Relaxed structures from a DFT study of an O vacancy near the interface of amorphous HfO2 on amorphous In3GaZn2O8

They can include metastable forms and reference structures, such as a clean host or a free molecule. Learned potentials proposed many of the starting structures, and made any amorphous part.

A periodic cell (Ga10Hf40In30O159Zn20, charge +2), relaxed in HSE06:
259
Lattice="11 0 0 0 11 0 0 0 26.6804" pbc="T T T"
In 1.721 9.248 0.241
O 4.361 5.809 0.331
O 5.05 0.04 0.521
Ga 0.845 4.081 0.744
O 3.478 8.309 0.729
In 9.667 1.82 0.93
O 10.523 5.401 0.921
Zn 5.059 1.885 1.09
O 0.422 7.793 1.123
O 7.05 5.34 1.427
Zn 6.922 7.422 1.417
O 7.435 9.676 1.472
O 8.876 7.367 1.602
In 9.627 9.404 1.778
In 1.933 0.94 1.9
O 0.636 2.593 1.924
O 1.96 5.09 1.939
In 4.855 9.541 1.943
O 0.718 10.22 1.891
In 3.658 6.565 2.095
Zn 7.233 0.45 2.22
Zn 5.895 4.146 2.338
In 8.913 5.265 2.341
Ga 0.738 6.462 2.4
O 9.268 0.413 2.457
O 3.579 2.147 2.45
O 6.454 2.309 2.47
O 9.206 3.212 2.767
O 5.383 7.655 2.76
O 3.124 10.428 2.953
Zn 3.022 3.84 3.195
O 2.114 7.356 3.306
O 4.611 5.055 3.422
O 5.759 10.743 3.527
O 10.511 5.958 3.661
In 1.532 9.262 3.669
Zn 4.196 0.872 3.882
Zn 7.756 2.479 3.903
O 10.277 9.102 3.902
In 0.026 3.312 3.991
O 7.933 5.607 4.257
O 0.701 1.25 4.357
In 9.956 0.125 4.494
In 5.782 6.567 4.605
In 9.237 7.385 4.625
O 1.866 3.982 4.703
O 8.014 0.703 4.838
O 7.285 8.082 4.855
In 6.604 9.921 5.222
O 3.562 1.28 5.625
O 9.775 3.584 5.642
O 7.017 3.096 5.657
O 3.846 6.938 5.686
O 1.853 9.436 5.756
Ga 8.084 4.629 5.853
In 2.64 5.245 6.119
In 1.594 0.871 6.256
O 6.347 5.537 6.318
Ga 3.34 8.505 6.51
O 4.809 9.688 6.472
O 9.907 7.781 6.559
O 10.607 10.967 6.552
In 7.687 1.415 6.788
Zn 5.497 3.571 6.892
Ga 4.384 0.428 7.043
Zn 0.257 9.107 6.955
O 7.535 10.339 7.045
O 1.011 5.365 7.365
O 3.821 4.268 7.479
O 5.72 1.549 7.593
In 10.645 3.808 7.585
O 8.818 5.106 7.564
O 0.855 2.083 7.931
O 2.859 0.208 8.03
Ga 9.251 6.85 7.953
O 8.986 2.211 8.127
Zn 6.114 6.118 8.073
O 2.671 8.071 8.177
In 10.331 0.58 8.607
O 7.588 7.393 8.722
O 6.231 4.158 8.768
Zn 1.514 6.564 8.806
In 7.272 9.439 8.825
O 0.429 9.721 8.877
O 10.571 6.951 9.255
Zn 2.193 1.84 9.357
In 8.079 3.712 9.502
Zn 5.801 1.658 9.645
In 4.206 4.426 9.567
In 2.486 9.719 9.556
O 5.129 6.445 9.735
O 9.046 10.051 9.694
O 10.093 4.209 9.826
O 4.036 2.37 9.892
O 6.285 10.781 10
O 2.566 5.634 10.241
Ga 10.542 8.787 10.297
O 10.191 1.258 10.592
O 7.354 2.245 10.694
O 2.172 0.385 10.78
Ga 9.897 5.908 10.787
In 6.815 6.898 10.901
O 1.492 8.186 10.899
O 4.086 9.183 10.863
In 8.273 0.481 11.11
O 1.659 2.941 11.13
O 8.065 5.278 11.21
In 3.578 7.237 11.152
O 9.316 7.625 11.212
In 10.652 3.035 11.589
O 6.899 8.788 11.595
Ga 5.498 10.073 11.634
Zn 0.603 0.374 11.891
In 3.516 1.817 11.921
O 4.006 3.989 12.08
In 2.033 4.737 12.145
O 10.648 9.682 12.099
O 10.87 5.167 12.185
O 5.369 0.859 12.337
O 5.217 6.661 12.472
In 8.797 8.723 12.897
In 1.082 8.333 12.955
O 7.984 10.748 13.01
O 10.719 1.608 13.154
Zn 7.944 5.114 13.2
O 2.462 6.602 13.187
Ga 4.899 5.011 13.268
O 2.542 0.945 13.556
O 5.204 9.767 13.637
O 6.418 4.168 13.789
O 7.68 7.231 13.885
O 10.485 7.428 13.874
Zn 5.851 7.915 13.917
O 1.238 3.893 13.961
Hf 6.304 0.429 14.254
O 9.269 4.497 14.414
Hf 10.99 5.553 14.415
Zn 3.379 10.352 14.353
Zn 9.743 0.726 14.725
Hf 1.172 1.995 14.727
O 2.205 8.768 14.658
O 4.271 5.279 14.997
O 5.19 1.964 15.102
O 0.462 10.931 15.344
O 8.03 0.428 15.41
Hf 3.12 6.995 15.359
Zn 8.333 6.776 15.642
O 4.904 7.952 15.633
O 10.447 2.398 15.717
Hf 5.825 3.915 15.786
O 1.479 5.909 15.844
O 5.765 10.755 16.148
O 2.453 2.399 16.234
O 10.005 5.936 16.266
O 3.076 10.746 16.278
O 7.478 2.812 16.385
O 6.951 5.468 16.395
Hf 9.26 3.848 16.466
Hf 1.344 9.751 16.691
Hf 4.314 1.235 16.853
O 7.653 8.016 16.985
O 2.477 7.854 17.242
Hf 5.79 8.942 17.184
Hf 7.787 0.945 17.342
O 4.67 3.417 17.35
O 10.784 8.302 17.377
O 0.136 4.125 17.611
Hf 0.646 6.436 17.677
O 9.473 10.717 17.675
Hf 2.011 3.339 17.925
O 9.239 2.109 18.25
O 8.627 4.666 18.225
O 5.935 1.278 18.309
Hf 9.033 8.841 18.343
Hf 7.066 6.021 18.366
O 5.315 7.399 18.412
O 4.486 9.901 18.515
O 7.204 10.039 18.493
O 1.278 10.696 18.469
O 3.36 1.904 18.677
O 2.182 5.205 18.715
O 0.899 2.153 19.136
Hf 10.486 0.591 19.242
O 5.982 4.819 19.358
Hf 3.628 8.159 19.408
Hf 5.241 3 19.455
Hf 10.052 3.703 19.453
O 10.685 5.899 19.511
O 8.34 7.213 19.473
O 1.513 7.735 19.735
O 10.021 9.507 19.992
Hf 5.887 10.7 20.024
Hf 2.498 0.695 20.095
O 6.832 2.445 20.504
O 4.519 1.048 20.718
O 9.832 1.968 20.71
O 8.716 4.531 20.74
Hf 1.537 5.8 20.65
O 3.631 6.573 20.665
O 2.715 9.729 20.738
O 5.063 9.031 20.895
O 0.639 0.205 21.003
O 0.495 4.014 21.035
Hf 9.303 6.372 21.138
O 4.308 3.696 21.16
Hf 0.71 9.091 21.191
O 7.322 10.638 21.364
O 2.309 1.938 21.72
O 0.117 6.999 21.876
Hf 7.488 3.495 21.991
Hf 0.327 2.165 22.08
O 8.04 7.63 22.089
Hf 4.405 5.5 22.238
O 6.423 5.22 22.396
O 2.268 5.646 22.544
Hf 3.904 9.148 22.598
Hf 4.163 2.16 22.658
Hf 8.214 9.541 22.66
O 1.966 8.575 22.82
O 10.229 9.416 22.789
O 4.223 0.042 23.114
O 8.88 5.394 23.084
O 6.205 2.368 23.262
O 8.901 2.637 23.274
O 4.801 7.388 23.273
O 4.052 4.059 23.647
O 0.61 0.69 23.715
O 0.436 3.262 23.817
Hf 7.282 6.599 23.798
Hf 1.363 6.878 23.827
O 8.629 10.926 24.248
O 7.298 8.657 24.265
Hf 9.729 4.227 24.545
O 3.225 1.83 24.56
Hf 7.551 1.715 24.671
Hf 10.526 10.262 24.677
O 3.745 9.214 24.847
O 6.152 0.206 24.941
O 10.949 5.922 24.915
O 5.773 5.826 24.998
O 2.823 6.323 25.055
Hf 1.189 1.916 25.249
O 0.596 8.515 25.236
Hf 4.144 0.125 25.254
O 8.058 3.513 25.491
O 8.427 6.26 25.495
Hf 3.861 4.369 25.612
Hf 4.509 7.412 25.583
Hf 7.315 9.902 26.067
O 10.869 0.582 26.185
O 10.616 3.135 26.211
O 9.316 9.159 26.219
O 2.185 3.516 26.283
Zn 6.8 4.727 26.293
Hf 10.045 7.118 26.362
O 2.395 0.301 26.502
O 5.278 3.247 26.453
O 7.962 0.969 26.637
O 6.05 8.33 26.559

A periodic cell (Ga10Hf40In30O159Zn20, charge +1, net moment 1 μB), relaxed in HSE06:
259
Lattice="11 0 0 0 11 0 0 0 26.6804" pbc="T T T"
O 4.353 5.799 0.327
In 1.72 9.251 0.253
O 5.048 0.034 0.534
O 3.478 8.303 0.727
Ga 0.842 4.076 0.75
In 9.655 1.818 0.937
O 10.521 5.398 0.914
Zn 5.061 1.883 1.117
O 0.415 7.792 1.121
O 7.042 5.322 1.427
Zn 6.912 7.409 1.417
O 7.433 9.677 1.474
O 8.866 7.362 1.586
In 9.624 9.402 1.779
In 1.927 0.943 1.935
O 0.628 2.591 1.922
O 0.715 10.219 1.899
O 1.955 5.079 1.951
In 4.848 9.538 1.964
In 3.658 6.549 2.096
Zn 7.223 0.418 2.298
In 8.91 5.268 2.34
Zn 5.919 4.141 2.4
Ga 0.738 6.461 2.398
O 9.258 0.414 2.463
O 3.58 2.145 2.482
O 6.467 2.299 2.478
O 9.206 3.214 2.766
O 5.38 7.645 2.755
O 3.118 10.42 2.963
Zn 3.027 3.836 3.244
O 2.115 7.357 3.289
O 4.61 5.056 3.433
O 5.756 10.721 3.561
O 10.503 5.969 3.652
In 1.526 9.254 3.687
Zn 4.19 0.847 3.924
Zn 7.774 2.473 3.918
O 10.263 9.105 3.888
In 0.027 3.334 4.002
O 7.917 5.625 4.242
O 0.702 1.266 4.335
In 9.956 0.133 4.493
In 5.757 6.591 4.633
In 9.22 7.393 4.622
O 1.857 4.014 4.736
O 8.008 0.687 4.865
O 7.268 8.1 4.86
In 6.598 9.929 5.305
O 3.547 1.271 5.645
O 7.037 3.111 5.636
O 9.797 3.642 5.644
O 3.821 6.96 5.685
Ga 8.084 4.651 5.846
O 1.822 9.392 5.76
In 2.602 5.295 6.17
In 1.575 0.945 6.266
O 6.326 5.54 6.322
O 4.769 9.703 6.448
O 10.601 0.002 6.527
O 9.893 7.815 6.533
Ga 3.322 8.517 6.532
In 7.645 1.426 6.812
Zn 5.489 3.596 6.864
Zn 0.231 9.139 6.949
Ga 4.341 0.407 7.109
O 7.465 10.369 7.157
O 1.013 5.474 7.448
O 5.661 1.61 7.523
O 3.817 4.291 7.464
O 8.796 5.176 7.524
In 10.635 3.904 7.615
O 0.83 2.153 7.916
Ga 9.158 6.935 7.923
O 2.754 0.217 8.001
O 8.994 2.251 8.085
Zn 6.22 6.11 8.114
O 2.728 8.104 8.232
In 10.289 0.605 8.572
O 6.262 4.148 8.749
O 7.545 7.478 8.702
Zn 1.463 6.676 8.941
O 0.363 9.751 8.861
In 7.023 9.527 8.988
O 10.42 7.011 9.274
Zn 2.136 1.887 9.358
In 8.076 3.625 9.531
In 4.246 4.459 9.524
Zn 5.658 1.534 9.569
In 2.451 9.724 9.571
O 5.316 10.603 9.569
O 8.934 10.111 9.7
O 10.096 4.242 9.787
O 5.235 6.429 9.815
O 3.975 2.439 9.879
O 2.623 5.659 10.246
Ga 10.443 8.794 10.265
O 7.314 1.95 10.462
O 10.311 1.266 10.559
O 2.22 0.424 10.75
O 1.284 8.086 10.743
Ga 9.853 5.918 10.781
In 6.977 6.986 10.984
O 6.661 9.003 11.13
In 8.505 0.498 11.244
O 1.594 2.946 11.204
O 8.049 5.195 11.158
In 3.754 7.161 11.166
O 9.131 7.645 11.292
O 3.651 9.16 11.333
Ga 5.223 10.135 11.475
In 10.561 3.065 11.673
Zn 0.692 0.404 11.887
In 3.513 1.885 11.911
O 4.028 4.039 12.092
In 2.032 4.76 12.12
O 10.694 9.701 12.057
O 10.927 5.343 12.176
O 5.35 0.853 12.255
O 5.406 6.696 12.525
In 1.231 8.308 12.812
Zn 8.128 4.185 12.891
O 7.986 10.685 13.013
O 2.592 6.609 13.138
In 9.048 8.778 13.079
O 10.722 1.493 13.19
Ga 5.017 5.027 13.239
O 2.543 0.979 13.542
O 6.452 4.026 13.744
O 5.17 9.811 13.65
O 1.177 3.907 13.939
O 10.632 7.514 13.893
Zn 5.843 8.015 13.971
O 7.695 7.665 14.06
Hf 6.307 0.383 14.219
Zn 3.351 10.365 14.323
O 9.216 4.569 14.422
Hf 10.966 5.587 14.385
O 2.227 8.754 14.616
Hf 1.162 2.011 14.709
Zn 9.769 0.698 14.787
O 4.345 5.277 14.96
O 5.185 1.917 15.084
Hf 3.133 6.987 15.32
O 8.037 0.397 15.399
O 0.487 10.932 15.391
Zn 8.282 6.724 15.584
O 10.431 2.412 15.701
O 4.884 7.951 15.671
Hf 5.83 3.877 15.754
O 1.485 5.9 15.801
O 2.45 2.39 16.223
O 5.812 10.75 16.176
O 10.001 5.95 16.252
O 3.098 10.723 16.276
O 7.488 2.785 16.367
O 6.963 5.426 16.376
Hf 9.248 3.858 16.454
Hf 1.369 9.727 16.697
Hf 4.331 1.21 16.849
O 7.633 7.938 17.055
O 2.458 7.828 17.219
Hf 5.799 8.928 17.202
Hf 7.778 0.915 17.326
O 4.696 3.381 17.326
O 10.786 8.289 17.388
O 0.13 4.119 17.597
Hf 0.649 6.422 17.643
O 9.466 10.691 17.673
Hf 2.001 3.32 17.913
O 8.629 4.656 18.223
O 5.94 1.264 18.323
O 9.233 2.086 18.251
Hf 7.075 6.019 18.347
Hf 9.034 8.812 18.348
O 5.304 7.389 18.43
O 4.487 9.895 18.525
O 7.21 10.021 18.511
O 1.284 10.676 18.478
O 3.36 1.901 18.674
O 2.183 5.187 18.701
O 0.89 2.139 19.123
Hf 10.48 0.573 19.237
O 5.975 4.812 19.329
Hf 5.244 2.997 19.449
Hf 10.051 3.685 19.443
Hf 3.639 8.154 19.426
O 10.694 5.892 19.5
O 8.342 7.19 19.493
O 1.528 7.733 19.747
O 10.018 9.493 19.998
Hf 5.89 10.698 20.029
Hf 2.497 0.688 20.092
O 6.828 2.446 20.511
Hf 1.538 5.79 20.636
O 4.515 1.039 20.721
O 9.833 1.953 20.707
O 8.721 4.512 20.737
O 3.635 6.553 20.662
O 2.719 9.73 20.753
O 5.063 9.024 20.905
O 0.637 0.197 21.002
O 0.494 4.002 21.028
Hf 9.308 6.354 21.137
O 4.311 3.69 21.158
Hf 0.713 9.084 21.192
O 7.319 10.633 21.376
O 2.305 1.933 21.718
O 0.119 6.99 21.873
Hf 7.488 3.494 21.998
Hf 0.323 2.156 22.081
O 8.051 7.615 22.098
Hf 4.401 5.493 22.241
O 6.419 5.217 22.394
O 2.262 5.637 22.537
Hf 3.902 9.15 22.609
Hf 4.161 2.153 22.657
Hf 8.218 9.529 22.661
O 1.967 8.569 22.825
O 10.234 9.406 22.793
O 4.222 0.043 23.123
O 8.872 5.373 23.081
O 6.201 2.363 23.262
O 8.902 2.626 23.275
O 4.795 7.383 23.277
O 4.046 4.051 23.646
O 0.608 0.685 23.718
O 0.432 3.256 23.818
Hf 7.281 6.592 23.803
Hf 1.361 6.87 23.822
O 8.629 10.917 24.242
O 7.297 8.651 24.265
Hf 9.726 4.22 24.549
O 3.217 1.827 24.562
Hf 7.551 1.705 24.67
Hf 10.524 10.255 24.68
O 6.149 0.201 24.946
O 10.946 5.917 24.909
O 3.748 9.216 24.853
O 5.77 5.816 25.001
O 2.821 6.317 25.049
O 0.597 8.512 25.24
Hf 4.141 0.128 25.268
Hf 1.184 1.908 25.256
O 8.047 3.511 25.484
O 8.43 6.254 25.489
Hf 3.856 4.357 25.611
Hf 4.505 7.407 25.587
Hf 7.312 9.902 26.075
O 10.866 0.574 26.188
O 10.607 3.128 26.212
O 9.312 9.157 26.218
O 2.175 3.517 26.28
Zn 6.776 4.699 26.301
O 5.264 3.217 26.44
Hf 10.044 7.116 26.36
O 2.394 0.307 26.515
O 7.971 0.964 26.621
O 6.054 8.319 26.555

A periodic cell (Ga10Hf40In30O159Zn20), relaxed in HSE06:
259
Lattice="11 0 0 0 11 0 0 0 26.6804" pbc="T T T"
O 4.355 5.794 0.321
In 1.722 9.249 0.253
O 5.043 0.038 0.532
Ga 0.844 4.076 0.75
O 3.482 8.301 0.72
In 9.656 1.822 0.941
O 10.522 5.399 0.913
Zn 5.063 1.888 1.116
O 0.415 7.793 1.118
O 7.044 5.323 1.424
Zn 6.912 7.408 1.412
O 7.432 9.679 1.469
O 8.866 7.365 1.572
In 9.621 9.405 1.781
In 1.925 0.944 1.932
O 0.628 2.591 1.919
O 1.955 5.081 1.948
O 0.713 10.221 1.894
In 4.849 9.54 1.96
In 3.66 6.548 2.09
Zn 7.224 0.422 2.296
In 8.912 5.278 2.343
Zn 5.929 4.146 2.414
Ga 0.739 6.464 2.397
O 9.255 0.418 2.467
O 3.579 2.149 2.474
O 6.473 2.306 2.472
O 5.38 7.647 2.747
O 9.207 3.221 2.761
O 3.116 10.419 2.951
Zn 3.028 3.837 3.249
O 2.119 7.365 3.274
O 4.608 5.059 3.428
O 5.756 10.729 3.551
O 10.5 5.987 3.652
In 1.521 9.258 3.688
Zn 4.183 0.845 3.918
Zn 7.781 2.475 3.922
O 10.255 9.112 3.881
In 0.022 3.335 4.011
O 7.912 5.642 4.233
O 0.693 1.273 4.339
In 9.951 0.134 4.508
In 5.748 6.608 4.636
In 9.218 7.404 4.639
O 1.851 4.029 4.729
O 8.007 0.7 4.875
O 7.263 8.117 4.85
In 6.598 9.947 5.306
O 3.519 1.283 5.622
O 7.034 3.123 5.625
O 9.792 3.653 5.642
O 3.811 6.967 5.667
O 1.812 9.374 5.748
Ga 8.078 4.666 5.838
In 2.585 5.311 6.175
In 1.556 0.989 6.288
O 6.309 5.546 6.312
O 4.755 9.713 6.413
O 10.602 0.012 6.533
O 9.887 7.858 6.537
Ga 3.316 8.521 6.525
In 7.63 1.454 6.834
Zn 5.483 3.613 6.852
Zn 0.25 9.152 6.973
Ga 4.31 0.408 7.083
O 7.444 10.396 7.159
O 3.806 4.296 7.448
O 1 5.505 7.445
O 5.625 1.619 7.486
O 8.789 5.23 7.482
In 10.607 3.939 7.643
O 0.817 2.182 7.93
Ga 9.151 6.971 7.928
O 2.731 0.21 7.975
O 8.997 2.278 8.082
Zn 6.245 6.103 8.12
O 2.726 8.112 8.222
In 10.267 0.609 8.576
O 6.267 4.146 8.74
O 7.525 7.507 8.679
O 0.369 9.765 8.873
Zn 1.447 6.693 8.96
In 6.996 9.544 8.986
O 10.405 7.043 9.28
Zn 2.04 1.956 9.441
Zn 5.571 1.519 9.523
In 4.245 4.476 9.503
O 5.243 10.581 9.536
In 8.068 3.619 9.6
In 2.471 9.738 9.568
O 8.918 10.105 9.681
O 10.088 4.285 9.757
O 5.216 6.437 9.806
O 3.923 2.469 9.886
O 2.612 5.64 10.24
O 7.271 1.86 10.319
Ga 10.434 8.794 10.263
O 10.314 1.223 10.565
O 1.322 8.079 10.727
O 2.248 0.436 10.757
Ga 9.832 5.91 10.799
In 6.969 7.001 10.982
O 8.021 5.228 11.123
O 6.639 9.022 11.111
In 8.475 0.505 11.225
In 3.728 7.155 11.168
O 1.481 2.923 11.253
O 9.109 7.663 11.299
O 3.644 9.159 11.354
Ga 5.202 10.144 11.462
In 10.405 2.995 11.788
Zn 0.699 0.374 11.853
In 3.515 1.897 11.931
O 10.711 9.666 12.037
O 3.984 4.035 12.121
In 1.968 4.749 12.099
O 5.36 0.854 12.241
O 10.978 5.548 12.206
O 5.397 6.697 12.518
In 1.215 8.264 12.81
Zn 8.215 3.97 12.869
O 7.979 10.687 12.997
O 2.603 6.605 13.15
In 9.052 8.788 13.084
O 10.804 1.356 13.244
Ga 5.041 5.013 13.217
O 2.606 1.013 13.59
O 6.49 4.026 13.718
O 5.17 9.818 13.661
O 1.12 3.921 13.943
O 10.622 7.592 13.986
Zn 5.832 8.015 13.958
O 7.683 7.72 14.091
Hf 6.326 0.371 14.208
Zn 3.352 10.361 14.33
Hf 10.947 5.631 14.386
O 9.166 4.692 14.472
O 2.233 8.749 14.63
Hf 1.166 2.022 14.7
Zn 9.799 0.668 14.812
O 4.373 5.27 14.948
O 5.21 1.911 15.074
Hf 3.148 6.97 15.304
O 8.06 0.366 15.396
Zn 8.287 6.688 15.546
O 0.519 10.955 15.475
O 10.411 2.435 15.675
Hf 5.857 3.869 15.724
O 4.891 7.947 15.672
O 1.493 5.912 15.803
O 2.464 2.392 16.232
O 5.841 10.754 16.187
O 10.022 5.977 16.311
O 3.134 10.714 16.297
O 7.511 2.773 16.358
Hf 9.253 3.882 16.445
O 6.976 5.412 16.384
Hf 1.403 9.718 16.709
Hf 4.353 1.218 16.838
O 7.644 7.92 17.058
Hf 5.816 8.919 17.193
Hf 7.79 0.902 17.317
O 4.741 3.37 17.317
O 2.502 7.809 17.256
O 10.82 8.296 17.409
O 0.13 4.098 17.608
Hf 0.66 6.421 17.646
O 9.475 10.675 17.676
Hf 1.997 3.304 17.919
O 8.623 4.629 18.239
O 5.954 1.255 18.328
O 9.24 2.056 18.272
Hf 7.081 6.011 18.344
Hf 9.047 8.794 18.336
O 5.318 7.378 18.427
O 4.503 9.876 18.531
O 7.223 10.007 18.514
O 1.306 10.657 18.503
O 3.375 1.905 18.678
O 2.192 5.167 18.71
O 0.898 2.115 19.132
Hf 10.485 0.552 19.243
O 5.979 4.815 19.344
Hf 5.258 2.993 19.438
Hf 10.049 3.663 19.442
Hf 3.636 8.135 19.393
O 10.7 5.878 19.508
O 8.352 7.177 19.493
O 1.526 7.718 19.752
O 10.02 9.479 20.003
Hf 5.901 10.683 20.023
Hf 2.509 0.673 20.084
O 6.836 2.446 20.514
Hf 1.542 5.775 20.634
O 4.527 1.027 20.72
O 9.842 1.934 20.72
O 3.639 6.548 20.656
O 2.733 9.713 20.749
O 8.737 4.498 20.752
O 5.082 9.015 20.91
O 0.651 0.183 21.01
O 0.504 3.986 21.028
Hf 9.316 6.345 21.132
O 4.318 3.681 21.155
Hf 0.722 9.074 21.187
O 7.331 10.634 21.375
O 2.317 1.921 21.714
O 0.122 6.979 21.881
Hf 7.49 3.491 22
Hf 0.338 2.145 22.076
O 8.059 7.611 22.096
Hf 4.406 5.485 22.227
O 6.424 5.215 22.393
O 2.269 5.631 22.536
Hf 4.168 2.144 22.648
Hf 3.912 9.143 22.594
Hf 8.227 9.524 22.655
O 1.974 8.562 22.823
O 10.241 9.402 22.796
O 4.227 0.035 23.121
O 8.873 5.37 23.087
O 6.204 2.359 23.266
O 8.9 2.623 23.283
O 4.799 7.375 23.277
O 4.05 4.047 23.639
O 0.618 0.678 23.721
O 0.434 3.248 23.817
Hf 7.284 6.59 23.799
Hf 1.363 6.865 23.815
O 8.632 10.915 24.241
O 7.3 8.65 24.26
Hf 9.73 4.215 24.547
O 3.221 1.823 24.558
Hf 7.553 1.704 24.673
Hf 10.527 10.253 24.679
O 3.752 9.211 24.85
O 6.151 0.197 24.946
O 10.949 5.913 24.908
O 5.774 5.811 25
O 2.823 6.313 25.046
O 0.599 8.51 25.238
Hf 4.143 0.124 25.263
Hf 1.187 1.905 25.257
O 8.053 3.509 25.491
O 8.43 6.259 25.488
Hf 3.861 4.353 25.603
Hf 4.506 7.403 25.58
Hf 7.316 9.899 26.069
O 10.865 0.576 26.187
O 10.612 3.128 26.211
O 9.316 9.158 26.216
O 2.179 3.516 26.278
Zn 6.776 4.696 26.302
O 5.269 3.21 26.425
Hf 10.045 7.116 26.357
O 2.393 0.304 26.51
O 6.056 8.317 26.548
O 7.974 0.963 26.622
